Relaxed surfaces of ScZr3C4 (I4/mmm)

Miller indices refer to the conventional cell with roughly a = 4.7 Å, c = 9.4 Å. A slab's termination, or an adsorbate's site, needn't be the most stable one. Unless it was free, the lattice is the bulk crystal's, which may come from another functional.

A (001) slab (8 C, 2 Sc and 6 Zr atoms), relaxed in RPBE with the first 8 atoms held:
16
Lattice="4.7229 0 0 0 4.7229 0 0 0 22.1223" pbc="T T F"
C 0 0 6.226
C 2.361 2.361 6.303
Zr 2.361 0 6.366
Zr 0 2.361 6.366
Sc 0 0 8.642
C 2.361 0 8.642
C 0 2.361 8.642
Zr 2.361 2.361 8.642
C 2.361 2.361 10.949
Zr 2.361 0 11.001
Zr 0 2.361 11.001
C 0 0 11.074
Zr 0 0 13.317
C 2.361 0 13.344
C 0 2.361 13.344
Sc 2.361 2.361 13.328

A (001) slab with N added as an adsorbate (16 C, 1 N, 4 Sc and 12 Zr atoms), relaxed in RPBE with the first 16 atoms held:
33
Lattice="4.7229 4.7229 0 -4.7229 4.7229 0 0 0 22.1223" pbc="T T F"
C 0 0 6.226
C 0 4.723 6.226
C -2.361 2.361 6.303
C 2.361 2.361 6.303
Zr 0 2.361 6.366
Zr -2.361 4.723 6.366
Zr 2.361 4.723 6.366
Zr 0 7.084 6.366
Sc 0 0 8.642
Zr -2.361 2.361 8.642
C 0 2.361 8.642
Zr 2.361 2.361 8.642
C -2.361 4.723 8.642
Sc 0 4.723 8.642
C 2.361 4.723 8.642
C 0 7.084 8.642
C 0 0 10.971
C -2.361 2.361 10.954
Zr 0 2.356 10.996
C 2.361 2.361 10.954
Zr -2.367 4.723 10.996
C 0 4.723 11.049
Zr 2.367 4.723 10.996
Zr 0 7.09 10.996
C 0 2.406 13.317
C -2.317 4.723 13.317
Zr 0 4.723 13.296
C 2.317 4.723 13.317
C 0 7.039 13.317
Zr 0 0 13.37
Sc -2.361 2.361 13.385
Sc 2.361 2.361 13.385
N 0 0 15.356

A (001) slab with N added as an adsorbate (16 C, 1 N, 4 Sc and 12 Zr atoms), relaxed in RPBE with the first 16 atoms held:
33
Lattice="4.7229 4.7229 0 -4.7229 4.7229 0 0 0 22.1223" pbc="T T F"
Zr 0 0 6.313
Sc -2.361 2.361 6.291
C 0 2.361 6.28
Sc 2.361 2.361 6.291
C -2.361 4.723 6.28
Zr 0 4.723 6.313
C 2.361 4.723 6.28
C 0 7.084 6.28
C 0 0 8.589
C -2.361 2.361 8.642
Zr 0 2.361 8.615
C 2.361 2.361 8.642
Zr -2.361 4.723 8.615
C 0 4.723 8.589
Zr 2.361 4.723 8.615
Zr 0 7.084 8.615
C -2.361 4.723 10.901
Zr -2.361 2.365 10.961
C 0 2.361 11.022
Sc -4.717 4.723 10.961
Sc -0.006 4.723 10.961
C 2.361 4.723 10.99
Zr -2.361 7.08 10.961
C 0 7.084 11.022
Zr 0 2.361 13.285
C 2.361 2.405 13.279
Zr -2.361 4.723 13.348
Zr 2.361 4.723 13.257
C 2.361 7.04 13.279
Zr 0 7.084 13.285
C 0.041 4.723 13.35
C 4.682 4.723 13.35
N -2.361 4.723 15.333

A (001) slab with N added as an adsorbate (16 C, 1 N, 4 Sc and 12 Zr atoms), relaxed in RPBE with the first 16 atoms held:
33
Lattice="4.7229 4.7229 0 -4.7229 4.7229 0 0 0 22.1223" pbc="T T F"
C 0 0 6.226
C 0 4.723 6.226
C -2.361 2.361 6.303
C 2.361 2.361 6.303
Zr 0 2.361 6.366
Zr -2.361 4.723 6.366
Zr 2.361 4.723 6.366
Zr 0 7.084 6.366
Sc 0 0 8.642
Zr -2.361 2.361 8.642
C 0 2.361 8.642
Zr 2.361 2.361 8.642
C -2.361 4.723 8.642
Sc 0 4.723 8.642
C 2.361 4.723 8.642
C 0 7.084 8.642
Zr -2.361 4.729 10.903
Zr 2.361 4.718 10.939
C -2.362 2.375 10.988
Zr -0.004 2.354 11.012
C -2.362 7.065 10.97
Zr 0.004 7.078 11.012
C 0.002 4.718 11.101
C -0.002 9.441 11.102
Sc 2.36 2.444 13.293
Zr 0.136 4.699 13.311
C 2.36 4.699 13.325
Zr 4.585 4.699 13.313
Sc 2.36 6.96 13.33
C 0.02 2.317 13.361
C -2.359 4.772 13.358
C -0.026 7.037 13.361
N -2.391 4.33 14.494
